Relaxed crystal structures

SrCuSbOS2 (P21/m), relaxed in r2SCAN+rVV10:
{"group": "P2_1/m", "cell": {"a": 7.351, "b": 3.849, "c": 8.711, "beta": 113.1}, "sites": [["Sr", "2e", 0.1602, 0.25, 0.4008], ["Cu", "2e", 0.8617, 0.25, 0.9642], ["Sb", "2e", 0.6156, 0.25, 0.1949], ["O", "2e", 0.8221, 0.25, 0.417], ["S", "2e", 0.1221, 0.25, 0.8694], ["S", "2e", 0.5764, 0.25, 0.7181]]}

CsCu2O(OH) (Cm), relaxed in r2SCAN+rVV10:
{"group": "Cm", "cell": {"a": 8.85, "b": 4.923, "c": 5.016, "beta": 91.88}, "sites": [["Cs", "2a", 0, 0, 0], ["Cu", "4b", 0.2456, 0.2515, 0.5088], ["O", "2a", 0.3731, 0, 0.3618], ["O", "2a", 0.6229, 0, 0.6493], ["H", "2a", 0.4725, 0, 0.4729]]}

TlCuO (Cmcm), relaxed in r2SCAN+rVV10:
{"group": "Cmcm", "cell": {"a": 5.655, "b": 7.551, "c": 5.048}, "sites": [["Tl", "4c", 0, 0.651, 0.25], ["Cu", "4a", 0, 0, 0], ["O", "4c", 0, 0.1732, 0.25]]}

CsRbCu2O2 (Amm2), relaxed in r2SCAN+rVV10:
{"group": "Amm2", "cell": {"a": 4.909, "b": 5.776, "c": 10.217}, "sites": [["Cs", "2a", 0, 0, 0.688], ["Rb", "2b", 0.5, 0, 0.3126], ["Cu", "4c", 0.2505, 0, 0.0039], ["O", "2a", 0, 0, 0.1346], ["O", "2b", 0.5, 0, 0.8732]]}

RbCuO (Pnma), relaxed in r2SCAN+rVV10:
{"group": "Pbnm", "cell": {"a": 5.669, "b": 9.611, "c": 4.876}, "sites": [["Rb", "4c", 0.9812, 0.6577, 0.25], ["Cu", "4a", 0, 0, 0], ["O", "4c", 0.2028, 0.9271, 0.25]]}

CsCuO (Pnma), relaxed in r2SCAN:
{"group": "Pbnm", "cell": {"a": 5.989, "b": 10.256, "c": 4.976}, "sites": [["Cs", "4c", 0.9829, 0.6591, 0.25], ["Cu", "4a", 0, 0, 0], ["O", "4c", 0.1895, 0.9339, 0.25]]}
